Relaxed point defects in ZnSnAsP (I212121)

Each is one defect in a periodic cell, named by the atoms that it adds and removes. Nearby atoms may have rearranged, and its site needn't be the most stable one. Unless it was free, the lattice is the bulk crystal's, which may come from another functional.

One interstitial As atom (As13P12Sn12Zn12, charge +1), loosely relaxed in r2SCAN:
49
Lattice="-2.8689 -8.6483 -5.7789 2.8689 -8.6483 5.7789 -11.4755 0 0" pbc="T T T"
P -12.884 -8.684 -5.676
Sn -5.782 -10.234 -4.434
Zn -2.89 -7.312 -4.424
Zn -8.562 -7.243 -4.405
Sn -11.433 -10.179 -4.254
As -4.169 -8.835 -2.956
As -1.53 -5.832 -3.006
As -9.853 -8.658 -2.862
As -7.346 -5.79 -2.87
As -1.612 -11.566 -2.84
As -7.267 -11.446 -2.56
Sn -5.749 -7.35 -1.577
Zn -2.691 -4.296 -1.56
Sn -11.466 -7.201 -1.427
Zn -8.66 -4.345 -1.392
Sn -5.57 -12.974 -1.279
Zn -2.828 -10.078 -1.292
Sn -11.586 -12.892 -1.23
Zn -8.721 -9.983 -1.179
P -4.114 -5.818 -0.468
P -7.237 -2.886 -0.176
P -4.293 -17.23 0.001
P -7.083 -14.535 0.044
P -7.135 -8.721 0.048
P -1.424 -8.7 0.019
P -10.023 -5.661 0.004
P -1.401 -3.07 -0.043
P -1.47 -14.539 0.108
P -10.053 -11.417 0.108
P -4.192 -11.41 0.119
Zn -5.666 -4.379 0.433
Sn -8.549 -13.011 1.395
Zn -5.713 -10.096 1.373
Zn 0.012 -9.993 1.377
Sn -8.576 -7.165 1.436
Sn -2.915 -7.114 1.388
Zn 0.027 -4.352 1.359
Sn -2.836 -12.981 1.542
As -5.132 -5.018 2.602
As -7.011 -11.543 2.863
As -1.223 -11.474 2.887
As -4.487 -8.593 2.858
As 1.319 -8.609 2.93
As -1.249 -5.768 2.893
As -7.204 -5.942 3.343
Sn -2.853 -10.012 4.265
Sn -8.579 -10.12 4.361
Zn 0.012 -7.201 4.467
Zn -5.635 -7.378 4.656

One interstitial As atom (As13P12Sn12Zn12, charge +3), relaxed in r2SCAN:
49
Lattice="-2.8689 -8.6483 -5.7789 2.8689 -8.6483 5.7789 -11.4755 0 0" pbc="T T T"
Sn -5.676 -10.09 -4.426
Sn -11.607 -9.984 -4.362
Zn -8.552 -7.231 -4.44
Zn -2.914 -7.189 -4.436
As -1.636 -11.558 -2.951
As -9.86 -8.683 -2.959
As -7.274 -11.563 -2.883
As -4.127 -8.67 -2.875
As -7.334 -5.774 -2.889
As -1.631 -5.82 -2.857
Sn -11.445 -7.262 -1.486
Sn -5.788 -7.268 -1.45
Sn -11.546 -12.884 -1.369
Zn -2.869 -10.145 -1.372
Zn -8.687 -4.376 -1.412
Sn -5.624 -13.027 -1.309
Zn -8.737 -10.111 -1.335
Zn -2.823 -4.302 -1.319
P -7.41 -2.806 -0.161
P -7.167 -8.858 -0.059
P -1.281 -8.934 -0.101
P -10.13 -17.155 -0.035
P -4.273 -17.205 -0.013
P -7.152 -14.557 0.024
P -1.442 -14.509 -0.005
P -10.005 -11.508 0.043
P -4.243 -11.429 0.046
P -4.121 -5.871 -0.019
P -10.053 -5.72 -0.046
P -1.378 -3.001 -0.006
Zn -5.742 -10.139 1.337
Sn -8.654 -7.326 1.288
Zn 0.02 -4.388 1.308
Zn 0.072 -10.172 1.39
Sn -2.626 -7.483 1.38
Sn -8.605 -13.057 1.459
Sn -2.838 -12.982 1.465
Zn -6.415 -3.842 1.52
As -4.66 -5.441 2.269
As -4.435 -8.691 2.834
As -7.029 -11.553 2.853
As -1.247 -11.559 2.935
As 1.266 -8.643 2.886
As -7.116 -5.879 2.911
As -1.243 -5.805 2.855
Sn -8.606 -10.106 4.31
Sn -2.831 -10.07 4.336
Zn 0.013 -7.191 4.435
Zn -5.673 -7.31 4.503

One interstitial As atom (As13P12Sn12Zn12, charge -1), loosely relaxed in r2SCAN:
49
Lattice="-2.8689 -8.6483 -5.7789 2.8689 -8.6483 5.7789 -11.4755 0 0" pbc="T T T"
As -13.844 -9.037 -5.162
Zn -8.531 -7.16 -4.456
Sn -11.004 -10.178 -4.377
Zn -3.122 -6.93 -4.362
Sn -5.806 -10.128 -4.33
As -1.55 -11.303 -3.107
As -7.381 -5.675 -2.88
As -1.553 -5.737 -2.933
As -7.374 -11.551 -2.835
As -9.68 -8.595 -2.827
As -4.327 -8.559 -2.841
Sn -11.559 -12.872 -1.502
Sn -11.415 -7.196 -1.508
Sn -5.675 -12.883 -1.422
Zn -2.892 -9.987 -1.449
Zn -3.022 -4.483 -1.404
Sn -5.912 -7.219 -1.344
Zn -8.618 -4.243 -1.28
Zn -8.606 -10.117 -1.246
P -1.36 -8.755 -0.148
P -4.303 -17.216 -0.01
P -7.06 -14.38 0.05
P -1.556 -14.375 -0.048
P -10.045 -11.478 -0.001
P -4.311 -11.274 -0.011
P -4.303 -5.83 0.008
P -10.044 -5.651 0.003
P -6.895 -3.199 -0.001
P -1.7 -3.171 -0.002
P -7.251 -8.755 0.123
Zn -0.02 -10.118 1.231
Sn -2.693 -7.238 1.341
Zn 0.004 -4.239 1.287
Sn -2.947 -12.875 1.406
Zn -5.713 -9.978 1.431
Zn -5.595 -4.507 1.437
Sn -8.515 -12.855 1.497
Sn -8.66 -7.197 1.501
As -1.237 -11.561 2.825
As -4.281 -8.569 2.842
As 1.068 -8.6 2.799
As -1.23 -5.684 2.876
As -7.037 -5.787 2.971
As -7.04 -11.302 3.098
Sn -9.064 -10.173 4.34
Sn -2.802 -10.144 4.323
Zn -0.06 -7.167 4.443
Zn -5.506 -7.021 4.436
P -6.178 -9.075 5.182

One interstitial As atom (As13P12Sn12Zn12, charge -3), loosely relaxed in r2SCAN:
49
Lattice="-2.8689 -8.6483 -5.7789 2.8689 -8.6483 5.7789 -11.4755 0 0" pbc="T T T"
Sn -11.522 -10.106 -4.372
Sn -5.843 -10.101 -4.424
Zn -2.86 -7.26 -4.429
Zn -8.772 -7.273 -4.323
As -1.638 -11.61 -2.959
As -7.521 -11.469 -3.034
As -4.18 -8.739 -2.956
As -7.29 -5.778 -2.997
As -9.947 -8.731 -2.786
As -1.663 -5.792 -2.834
Sn -11.472 -12.985 -1.463
Sn -5.746 -7.245 -1.524
Zn -8.547 -4.342 -1.518
Zn -2.895 -10.177 -1.405
Sn -11.547 -7.246 -1.374
Zn -8.625 -10.149 -1.263
Zn -2.909 -4.333 -1.295
Zn -3.195 -15.438 -1.058
Sn -5.149 -13.631 -0.834
P -9.932 -5.658 -0.187
P -1.584 -8.789 -0.059
P -4.42 -5.695 -0.086
P -7.255 -2.935 -0.123
P -4.396 -17.125 0.036
P -10.108 -11.442 0.046
P -7.15 -8.755 -0.037
P -1.43 -2.972 -0.038
P -7.327 -14.566 0.143
P -1.383 -14.452 0.067
P -4.268 -11.391 0.081
Zn 0.037 -4.38 1.21
Zn -5.854 -4.273 1.204
Zn -0.051 -9.983 1.298
Sn -8.611 -7.204 1.347
Zn -5.709 -10.05 1.358
Sn -8.68 -12.991 1.484
Sn -2.773 -12.853 1.489
Sn -2.891 -7.028 1.493
As -0.515 -6.467 2.339
As -2.781 -4.42 2.56
As -7.001 -11.553 2.823
As -6.997 -5.766 2.838
As -4.486 -8.568 2.902
As 1.144 -8.449 2.854
As -1.203 -11.432 2.968
Sn -8.669 -10.072 4.2
Sn -2.885 -10.009 4.342
Zn -5.787 -7.208 4.476
P -7.224 -8.604 5.742

One interstitial As atom (As13P12Sn12Zn12, charge +2, atomic moments summing to 0.6 μB), relaxed in r2SCAN:
49
Lattice="-2.8689 -8.6483 -5.7789 2.8689 -8.6483 5.7789 -11.4755 0 0" pbc="T T T"
P -12.893 -8.648 -5.69
Sn -5.748 -10.196 -4.433
Zn -2.896 -7.292 -4.425
Zn -8.564 -7.233 -4.409
Sn -11.455 -10.135 -4.247
As -1.618 -11.557 -2.853
As -4.151 -8.799 -2.928
As -9.843 -8.655 -2.865
As -7.352 -5.775 -2.87
As -1.569 -5.843 -2.945
As -7.278 -11.466 -2.63
Sn -5.772 -7.337 -1.56
Zn -2.729 -4.27 -1.503
Sn -11.453 -7.209 -1.42
Zn -8.67 -4.343 -1.386
Sn -5.578 -12.974 -1.269
Sn -11.574 -12.887 -1.26
Zn -2.827 -10.084 -1.291
Zn -8.725 -10.019 -1.202
P -4.115 -5.834 -0.367
P -7.266 -2.853 -0.175
P -4.293 -17.221 0.005
P -7.139 -8.759 0.027
P -1.39 -8.738 0.011
P -10.026 -5.664 0.01
P -1.385 -3.049 -0.027
P -7.113 -14.529 0.05
P -1.457 -14.531 0.088
P -10.049 -11.434 0.102
P -4.198 -11.408 0.112
Zn -5.69 -4.32 0.417
Sn -8.582 -13.011 1.434
Zn -5.716 -10.107 1.363
Zn 0.034 -10.016 1.392
Sn -8.597 -7.214 1.399
Sn -2.834 -7.188 1.416
Zn 0.027 -4.352 1.363
Sn -2.833 -12.981 1.529
As -5.046 -5.11 2.582
As -4.49 -8.603 2.846
As -7.013 -11.542 2.866
As -1.232 -11.478 2.897
As 1.315 -8.609 2.937
As -1.239 -5.762 2.91
As -7.2 -5.933 3.248
Sn -2.85 -9.999 4.266
Sn -8.574 -10.11 4.357
Zn 0.015 -7.199 4.475
Zn -5.654 -7.361 4.625

One interstitial As atom (As13P12Sn12Zn12, charge -2, atomic moments summing to 0.6 μB), loosely relaxed in r2SCAN:
49
Lattice="-2.8689 -8.6483 -5.7789 2.8689 -8.6483 5.7789 -11.4755 0 0" pbc="T T T"
Sn -11.544 -10.118 -4.394
Sn -5.835 -10.106 -4.412
Zn -2.851 -7.229 -4.417
Zn -8.778 -7.274 -4.298
As -7.468 -11.58 -3.073
As -1.662 -11.603 -2.951
As -4.186 -8.713 -2.972
As -7.317 -5.74 -2.98
As -9.937 -8.79 -2.811
As -1.653 -5.783 -2.825
Zn -8.612 -4.26 -1.551
Sn -11.505 -13.019 -1.493
Sn -5.743 -7.22 -1.542
Zn -2.941 -10.151 -1.408
Sn -11.527 -7.272 -1.42
Zn -8.583 -10.234 -1.309
Zn -2.912 -4.331 -1.284
Zn -3.301 -15.364 -0.861
Sn -5.195 -13.572 -0.757
P -9.941 -5.668 -0.232
P -7.126 -8.784 -0.112
P -1.595 -8.756 -0.084
P -4.401 -5.711 -0.081
P -7.264 -2.937 -0.136
P -10.095 -17.208 -0.036
P -10.115 -11.484 -0.015
P -1.426 -3.021 0.023
P -4.417 -17.16 0.078
P -1.392 -14.444 0.098
P -4.274 -11.363 0.125
P -7.34 -14.55 0.173
Zn -0.091 -10.05 1.189
Sn -8.554 -7.204 1.234
Zn -5.867 -4.305 1.158
Zn 0.108 -4.489 1.264
Zn -5.705 -9.981 1.368
Sn -8.706 -12.957 1.494
Sn -2.767 -12.834 1.52
Sn -2.823 -7.021 1.516
As -0.419 -6.589 2.545
As 1.176 -8.505 2.633
As -2.633 -4.403 2.583
As -7.077 -11.436 2.817
As -7.021 -5.779 2.803
As -4.461 -8.526 2.907
As -1.18 -11.41 2.977
Sn -8.741 -10.036 4.295
Sn -2.889 -10.002 4.338
Zn -5.788 -7.173 4.458

One interstitial Sn atom (As12P12Sn13Zn12, charge +4), loosely relaxed in r2SCAN:
49
Lattice="-2.8689 -8.6483 -5.7789 2.8689 -8.6483 5.7789 -11.4755 0 0" pbc="T T T"
Zn -8.582 -7.177 -4.472
Zn -2.853 -7.185 -4.433
Sn -11.421 -10.058 -4.3
Sn -5.696 -10.05 -4.316
As -1.598 -11.511 -2.929
As -9.767 -8.619 -2.906
As -4.08 -8.635 -2.885
As -1.615 -5.776 -2.873
As -7.393 -5.703 -2.902
As -7.284 -11.476 -2.842
Sn -5.736 -7.166 -1.59
Sn -5.741 -13.041 -1.5
Sn -11.405 -7.201 -1.529
Zn -2.859 -10.093 -1.36
Zn -2.77 -4.219 -1.397
Zn -8.66 -10.134 -1.338
Zn -8.59 -4.276 -1.341
Sn -11.632 -12.8 -1.212
Zn -8.898 -15.605 -1.085
P -1.24 -8.846 -0.156
P -4.285 -11.522 -0.126
P -10.123 -5.574 -0.089
P -10.061 -17.244 0.028
P -7.171 -14.508 -0.008
P -7.172 -8.578 0.05
P -7.192 -2.963 0.021
P -1.436 -2.946 0.034
P -4.23 -17.135 0.057
P -1.454 -14.492 0.076
P -9.991 -11.422 0.088
P -4.33 -5.818 0.14
Zn -5.832 -10.355 1.134
Sn -2.46 -7.281 1.3
Zn -0.009 -4.289 1.326
Zn 0.05 -10.089 1.39
Sn -8.883 -7.1 1.414
Zn -5.712 -4.148 1.39
Sn -8.587 -12.985 1.475
Sn -2.908 -12.942 1.459
Sn -5.642 -7.342 1.829
As -3.954 -9.127 2.486
As -7.004 -11.508 2.904
As -1.286 -11.513 2.919
As -1.174 -5.751 2.895
As -7.239 -5.551 2.857
As 1.229 -8.645 2.951
Sn -8.614 -10.087 4.351
Zn 0.033 -7.165 4.472
Sn -2.745 -10.125 4.57

One interstitial Sn atom (As12P12Sn13Zn12, charge +2), loosely relaxed in r2SCAN:
49
Lattice="-2.8689 -8.6483 -5.7789 2.8689 -8.6483 5.7789 -11.4755 0 0" pbc="T T T"
P -13.048 -8.623 -5.688
Zn -8.556 -7.217 -4.485
Sn -5.687 -10.076 -4.371
Zn -2.928 -7.171 -4.392
Sn -11.515 -10.094 -4.325
As -9.834 -8.661 -2.974
As -1.634 -11.572 -2.923
As -7.3 -11.483 -2.872
As -4.145 -8.634 -2.854
As -7.358 -5.767 -2.891
As -1.603 -5.77 -2.882
Sn -11.396 -7.204 -1.524
Sn -11.542 -12.91 -1.357
Zn -8.653 -10.074 -1.35
Zn -2.825 -10.089 -1.402
Sn -5.781 -7.225 -1.43
Zn -8.645 -4.338 -1.38
Sn -5.531 -12.762 -1.265
Zn -2.846 -4.329 -1.314
P -1.217 -8.894 -0.154
P -7.275 -2.883 -0.112
P -4.251 -17.194 -0.009
P -7.142 -14.474 -0.003
P -1.46 -14.487 0.028
P -10.003 -11.46 0.007
P -7.187 -8.773 -0.011
P -10.04 -5.684 -0.029
P -4.264 -5.738 -0.018
P -1.422 -3.004 0.014
P -4.146 -11.281 0.159
Sn -2.636 -7.417 1.226
Zn -5.924 -4.172 1.203
Zn 0.003 -4.374 1.313
Sn -8.603 -12.99 1.442
Zn 0.082 -10.156 1.381
Zn -5.778 -10.057 1.374
Sn -8.669 -7.278 1.367
Sn -2.832 -12.971 1.516
As -7.013 -11.525 2.881
As -1.226 -11.537 2.934
As -4.416 -8.654 2.864
As 1.244 -8.646 2.903
As -7.185 -5.766 2.889
Sn -4.449 -5.763 2.867
As -1.275 -5.77 2.883
Sn -8.647 -10.125 4.332
Sn -2.813 -10.065 4.356
Zn 0.012 -7.174 4.438
Zn -5.922 -7.322 4.607

One interstitial Sn atom (As12P12Sn13Zn12, charge +3, atomic moments summing to 0.6 μB), relaxed in r2SCAN:
49
Lattice="-2.8689 -8.6483 -5.7789 2.8689 -8.6483 5.7789 -11.4755 0 0" pbc="T T T"
Zn -8.583 -7.181 -4.471
Zn -2.85 -7.167 -4.432
Sn -11.436 -10.058 -4.31
Sn -5.705 -10.054 -4.314
As -7.304 -11.49 -2.853
As -1.652 -11.451 -2.929
As -9.759 -8.641 -2.924
As -4.11 -8.602 -2.888
As -1.589 -5.781 -2.866
As -7.402 -5.693 -2.907
Sn -5.752 -7.144 -1.562
Sn -5.748 -13.041 -1.503
Sn -11.367 -7.203 -1.533
Zn -2.89 -10.043 -1.353
Sn -11.655 -12.767 -1.267
Zn -8.635 -10.117 -1.324
Zn -8.592 -4.269 -1.335
Zn -2.821 -4.331 -1.316
Zn -8.97 -15.534 -1.057
P -1.232 -8.828 -0.165
P -4.298 -11.514 -0.121
P -10.095 -5.583 -0.064
P -10.066 -17.234 0.025
P -4.236 -17.141 0.046
P -7.18 -14.506 -0.002
P -7.192 -8.599 0.027
P -7.184 -2.964 0.029
P -1.45 -2.952 0.022
P -1.45 -14.471 0.066
P -10.011 -11.404 0.074
P -4.314 -5.768 0.097
Zn -5.872 -10.347 1.127
Sn -2.46 -7.246 1.271
Zn -0.001 -4.272 1.32
Zn 0.032 -10.098 1.404
Sn -8.818 -7.092 1.448
Zn -5.73 -4.203 1.395
Sn -8.605 -12.968 1.466
Sn -2.895 -12.938 1.46
Sn -5.568 -7.445 1.907
As -3.785 -9.281 2.342
As -1.237 -11.569 2.943
As -7.019 -11.5 2.913
As 1.224 -8.628 2.938
As -1.173 -5.744 2.891
As -7.233 -5.541 2.944
Sn -8.637 -10.073 4.353
Sn -2.735 -10.141 4.54
Zn 0.037 -7.161 4.479

One interstitial Sn atom (As12P12Sn13Zn12, charge +1, atomic moments summing to 0.6 μB), relaxed in r2SCAN:
49
Lattice="-2.8689 -8.6483 -5.7789 2.8689 -8.6483 5.7789 -11.4755 0 0" pbc="T T T"
P -13.036 -8.602 -5.706
Zn -8.576 -7.212 -4.502
Sn -5.716 -10.067 -4.36
Zn -2.945 -7.164 -4.407
Sn -11.536 -10.115 -4.339
As -1.658 -11.626 -2.956
As -9.831 -8.687 -3.001
As -4.16 -8.624 -2.858
As -7.365 -5.76 -2.902
As -1.615 -5.78 -2.878
As -7.259 -11.495 -2.828
Sn -11.389 -7.226 -1.554
Zn -2.846 -10.125 -1.45
Sn -11.55 -12.951 -1.386
Sn -5.787 -7.207 -1.418
Zn -8.647 -4.336 -1.38
Zn -8.658 -10.085 -1.35
Zn -2.852 -4.35 -1.296
Sn -5.404 -12.685 -1.154
P -1.17 -8.993 -0.271
P -10.065 -5.685 -0.053
P -7.256 -2.924 -0.08
P -4.27 -17.197 -0.02
P -1.5 -14.487 0.015
P -7.126 -14.438 0.003
P -10.017 -11.489 -0.004
P -7.219 -8.747 -0.006
P -4.248 -5.765 0.001
P -1.445 -2.988 0.015
P -4.108 -11.121 0.29
Sn -2.566 -7.515 1.147
Zn -0.05 -4.412 1.291
Zn -5.879 -4.196 1.263
Sn -8.61 -13.001 1.443
Zn 0.075 -10.174 1.364
Zn -5.83 -9.983 1.442
Sn -8.685 -7.237 1.387
Sn -2.834 -12.937 1.521
As -1.368 -5.799 2.836
As -7.04 -11.515 2.896
As -4.399 -8.613 2.889
As 1.215 -8.641 2.887
As -7.138 -5.774 2.895
Sn -4.252 -5.743 2.898
As -1.214 -11.544 2.957
Sn -8.673 -10.104 4.338
Sn -2.838 -10.078 4.358
Zn -0.042 -7.161 4.402
Zn -5.897 -7.279 4.589

P in place of one Zn atom (As12P13Sn12Zn11, charge +3), relaxed in r2SCAN:
48
Lattice="-2.8689 -8.6483 -5.7789 2.8689 -8.6483 5.7789 -11.4755 0 0" pbc="T T T"
Sn -5.757 -10.131 -4.464
Zn -8.601 -7.198 -4.445
P -2.865 -7.219 -4.398
Sn -11.469 -10.114 -4.246
As -4.099 -8.635 -2.958
As -1.62 -11.604 -2.859
As -7.298 -11.498 -2.897
As -9.858 -8.632 -2.89
As -1.63 -5.79 -2.938
As -7.36 -5.747 -2.897
Sn -11.379 -12.991 -1.451
Sn -5.714 -12.958 -1.441
Zn -8.585 -10.077 -1.364
Sn -11.469 -7.272 -1.4
Sn -5.744 -7.131 -1.421
Zn -2.767 -10.116 -1.312
Zn -8.619 -4.303 -1.333
Zn -2.982 -4.307 -1.333
P -4.32 -17.198 -0.014
P -7.148 -14.484 0.004
P -10.04 -11.406 -0.021
P -4.276 -11.43 -0.018
P -7.126 -8.764 -0.048
P -1.465 -8.727 0.041
P -10.047 -5.668 -0.038
P -4.304 -5.658 0.037
P -1.415 -3.04 -0.041
P -7.214 -2.945 0.007
P -10.131 -17.121 0.078
P -1.352 -14.608 0.055
Zn -5.72 -10.095 1.338
Zn -0.003 -10.085 1.321
Zn 0.007 -4.37 1.331
Zn -5.736 -4.262 1.336
Sn -8.583 -12.924 1.365
Sn -8.579 -7.21 1.369
Sn -2.87 -12.95 1.485
Sn -2.894 -7.2 1.502
As 1.268 -8.627 2.827
As -6.977 -5.768 2.838
As -7.013 -11.514 2.912
As -1.268 -11.493 2.89
As -4.532 -8.65 2.941
As -1.238 -5.763 2.924
Sn -8.688 -10.085 4.311
Sn -2.901 -10.079 4.353
Zn 0.003 -7.278 4.423
Zn -5.747 -7.121 4.455

As in place of one Zn atom (As13P12Sn12Zn11, charge +3), relaxed in r2SCAN:
48
Lattice="-2.8689 -8.6483 -5.7789 2.8689 -8.6483 5.7789 -11.4755 0 0" pbc="T T T"
Sn -5.783 -10.142 -4.456
Zn -8.6 -7.201 -4.447
As -2.866 -7.212 -4.376
Sn -11.451 -10.127 -4.264
As -1.617 -11.583 -2.872
As -7.32 -11.51 -2.89
As -4.166 -8.698 -2.889
As -9.853 -8.637 -2.893
As -7.363 -5.749 -2.902
As -1.567 -5.721 -2.87
Sn -11.387 -12.97 -1.464
Sn -5.72 -12.962 -1.449
Zn -8.592 -10.076 -1.355
Sn -11.446 -7.274 -1.386
Sn -5.767 -7.133 -1.404
Zn -2.773 -10.121 -1.306
Zn -8.614 -4.313 -1.335
Zn -2.979 -4.295 -1.319
P -10.061 -17.184 0.013
P -4.321 -17.196 -0.018
P -7.144 -14.491 -0.002
P -1.423 -14.536 -0.008
P -10.04 -11.408 -0.016
P -4.295 -11.424 -0.022
P -7.147 -8.756 -0.029
P -1.455 -8.733 0.036
P -10.038 -5.667 -0.023
P -4.306 -5.663 0.033
P -7.198 -2.961 0
P -1.416 -3.028 -0.03
Zn -5.724 -10.085 1.334
Zn 0.001 -10.086 1.327
Zn 0.012 -4.359 1.33
Zn -5.738 -4.282 1.338
Sn -8.56 -12.916 1.358
Sn -8.586 -7.207 1.393
Sn -2.889 -12.93 1.48
Sn -2.887 -7.202 1.486
As 1.265 -8.633 2.84
As -6.995 -11.514 2.905
As -1.267 -11.497 2.89
As -4.515 -8.651 2.924
As -6.979 -5.77 2.853
As -1.243 -5.758 2.908
Sn -8.678 -10.103 4.298
Sn -2.897 -10.081 4.35
Zn -0.013 -7.271 4.408
Zn -5.726 -7.133 4.44

Zn in place of one P atom (As12P11Sn12Zn13, charge +1), loosely relaxed in r2SCAN:
48
Lattice="-2.8689 -8.6483 -5.7789 2.8689 -8.6483 5.7789 -11.4755 0 0" pbc="T T T"
Sn -5.763 -10.151 -4.388
Zn -8.565 -7.239 -4.393
Sn -11.347 -9.968 -4.328
Zn -3.135 -7.014 -4.304
As -1.551 -11.493 -2.962
As -7.344 -11.566 -2.874
As -4.161 -8.701 -2.927
As -1.552 -5.827 -2.925
As -7.344 -5.75 -2.877
As -9.751 -8.665 -2.786
Sn -11.477 -12.947 -1.455
Sn -5.699 -12.962 -1.437
Zn -2.841 -10.12 -1.397
Sn -11.433 -7.25 -1.418
Sn -5.752 -7.212 -1.429
Zn -2.88 -4.357 -1.369
Zn -8.546 -10.131 -1.275
Zn -8.624 -4.291 -1.324
P -1.495 -14.489 -0.076
P -4.3 -17.225 -0.005
Zn -10.043 -17.127 -0.003
P -10.041 -11.457 -0.002
P -4.301 -11.407 -0.007
P -7.137 -8.757 0.03
P -1.469 -8.755 -0.043
P -10.04 -5.668 -0.003
P -4.3 -5.698 -0.004
P -7.16 -3.004 0.036
P -1.443 -3.003 -0.047
P -7.107 -14.49 0.063
Zn -0.063 -10.13 1.266
Zn 0.016 -4.292 1.314
Sn -2.904 -12.962 1.425
Sn -8.599 -12.948 1.444
Zn -5.76 -10.121 1.382
Sn -8.642 -7.248 1.408
Sn -2.851 -7.213 1.422
Zn -5.721 -4.356 1.357
As 1.15 -8.669 2.771
As -1.262 -11.569 2.865
As -7.052 -11.492 2.949
As -4.443 -8.705 2.917
As -7.047 -5.829 2.919
As -1.257 -5.753 2.871
Sn -8.731 -9.968 4.318
Zn -5.472 -7.027 4.301
Sn -2.839 -10.152 4.379
Zn -0.033 -7.245 4.379

Zn in place of one P atom (As12P11Sn12Zn13, charge +3), loosely relaxed in r2SCAN:
48
Lattice="-2.8689 -8.6483 -5.7789 2.8689 -8.6483 5.7789 -11.4755 0 0" pbc="T T T"
Sn -5.771 -10.109 -4.364
Zn -8.566 -7.232 -4.44
Sn -11.357 -10.234 -4.256
Zn -3.108 -6.992 -4.224
As -7.342 -11.559 -2.875
As -1.683 -11.535 -2.932
As -4.171 -8.675 -2.896
As -9.875 -8.641 -2.914
As -7.351 -5.788 -2.895
As -1.558 -5.76 -2.882
Sn -11.5 -12.884 -1.426
Sn -5.68 -12.938 -1.434
Sn -11.475 -7.236 -1.416
Sn -5.749 -7.192 -1.42
Zn -8.625 -4.36 -1.355
Zn -8.585 -10.124 -1.345
Zn -2.866 -10.074 -1.336
Zn -2.869 -4.31 -1.344
P -1.464 -14.514 -0.078
P -4.308 -17.22 -0.013
P -10.046 -11.408 -0.003
P -4.285 -11.41 0.011
P -7.182 -8.751 -0.024
P -1.445 -8.747 -0.008
P -10.049 -5.684 -0.013
P -4.297 -5.674 0.006
P -7.165 -3.057 -0.022
P -1.438 -2.983 0.016
P -7.098 -14.426 0.077
Zn -5.786 -10.109 1.328
Zn -0.066 -10.136 1.303
Zn -0.029 -4.37 1.309
Sn -8.618 -12.915 1.45
Sn -8.68 -7.284 1.381
Sn -2.863 -7.207 1.428
Zn -5.686 -4.342 1.36
Sn -2.911 -12.971 1.456
As -1.271 -11.565 2.88
As -6.986 -11.514 2.931
As -4.475 -8.698 2.883
As 1.233 -8.725 2.871
As -7.112 -5.844 2.949
As -1.265 -5.777 2.89
Zn -5.345 -6.95 4.249
Sn -8.611 -10.089 4.392
Sn -2.852 -10.124 4.354
Zn -0.031 -7.263 4.377
Zn -7.82 -7.57 4.97

Zn in place of one P atom (As12P11Sn12Zn13, charge -1), loosely relaxed in r2SCAN:
48
Lattice="-2.8689 -8.6483 -5.7789 2.8689 -8.6483 5.7789 -11.4755 0 0" pbc="T T T"
Sn -11.508 -10.042 -4.462
Sn -5.735 -10.108 -4.384
Zn -8.631 -7.258 -4.415
Zn -2.943 -6.936 -4.404
As -4.084 -8.632 -2.998
As -7.34 -11.53 -2.898
As -1.583 -11.533 -2.929
As -9.877 -8.714 -2.865
As -7.355 -5.778 -2.914
As -1.586 -5.71 -2.841
Sn -11.514 -12.969 -1.456
Sn -5.73 -7.223 -1.476
Sn -5.704 -12.927 -1.435
Zn -2.852 -10.08 -1.418
Sn -11.466 -7.231 -1.443
Zn -8.615 -4.311 -1.365
Zn -8.601 -10.098 -1.325
Zn -2.928 -4.306 -1.328
P -4.323 -17.224 -0.013
Zn -10.058 -16.978 -0.015
P -7.113 -14.472 0
P -1.526 -14.474 -0.035
P -10.052 -11.471 -0.018
P -4.318 -11.341 -0.019
P -7.165 -8.743 -0.012
P -1.473 -8.743 -0.025
P -10.056 -5.67 -0.016
P -4.319 -5.705 -0.015
P -7.151 -3.012 -0.014
P -1.488 -3.012 -0.023
Zn -0.026 -10.098 1.284
Zn -5.715 -4.307 1.294
Zn -0.026 -4.311 1.329
Sn -8.598 -12.97 1.424
Sn -2.933 -12.926 1.4
Zn -5.777 -10.077 1.38
Sn -8.647 -7.232 1.411
Sn -2.907 -7.226 1.443
As 1.235 -8.712 2.834
As -7.054 -5.711 2.81
As -7.052 -11.529 2.892
As -1.295 -11.528 2.858
As -1.284 -5.779 2.879
As -4.553 -8.632 2.967
Sn -2.899 -10.109 4.349
Sn -8.605 -10.04 4.429
Zn -0.018 -7.26 4.384
Zn -5.7 -6.938 4.375

Zn in place of one P atom (As12P11Sn12Zn13, charge +2, atomic moments summing to 0.6 μB), loosely relaxed in r2SCAN:
48
Lattice="-2.8689 -8.6483 -5.7789 2.8689 -8.6483 5.7789 -11.4755 0 0" pbc="T T T"
Sn -11.559 -9.923 -4.501
Sn -5.773 -10.115 -4.364
Zn -8.588 -7.259 -4.379
Zn -3.1 -6.993 -4.215
As -1.617 -11.48 -2.985
As -7.342 -11.558 -2.859
As -9.889 -8.692 -2.902
As -4.168 -8.683 -2.894
As -7.351 -5.783 -2.873
As -1.546 -5.771 -2.87
Sn -11.498 -12.871 -1.475
Sn -5.675 -12.942 -1.427
Zn -2.835 -10.11 -1.366
Sn -11.429 -7.243 -1.423
Sn -5.748 -7.201 -1.408
Zn -8.6 -10.103 -1.342
Zn -8.592 -4.321 -1.318
Zn -2.871 -4.331 -1.335
P -1.436 -14.518 -0.093
P -4.315 -17.22 -0.003
P -10.048 -11.425 -0.008
P -4.264 -11.422 0.013
P -7.167 -8.771 -0.009
P -1.454 -8.734 -0.031
P -10.03 -5.679 -0.003
P -4.311 -5.677 0.025
P -7.192 -2.998 0.043
P -1.439 -2.997 0.018
P -7.08 -14.438 0.091
Zn -5.77 -10.126 1.346
Zn -0.088 -10.144 1.271
Zn 0.009 -4.344 1.335
Sn -8.621 -12.926 1.443
Sn -8.666 -7.288 1.384
Sn -2.849 -7.206 1.432
Zn -5.712 -4.322 1.366
Sn -2.896 -12.996 1.458
As 1.174 -8.712 2.814
As -1.261 -11.578 2.882
As -7.005 -11.521 2.939
As -4.446 -8.717 2.889
As -1.255 -5.767 2.892
As -7.095 -5.892 2.991
Sn -8.692 -10.084 4.33
Zn -5.323 -7.005 4.293
Sn -2.853 -10.162 4.382
Zn -0.033 -7.262 4.386
Zn -7.78 -7.66 5.018
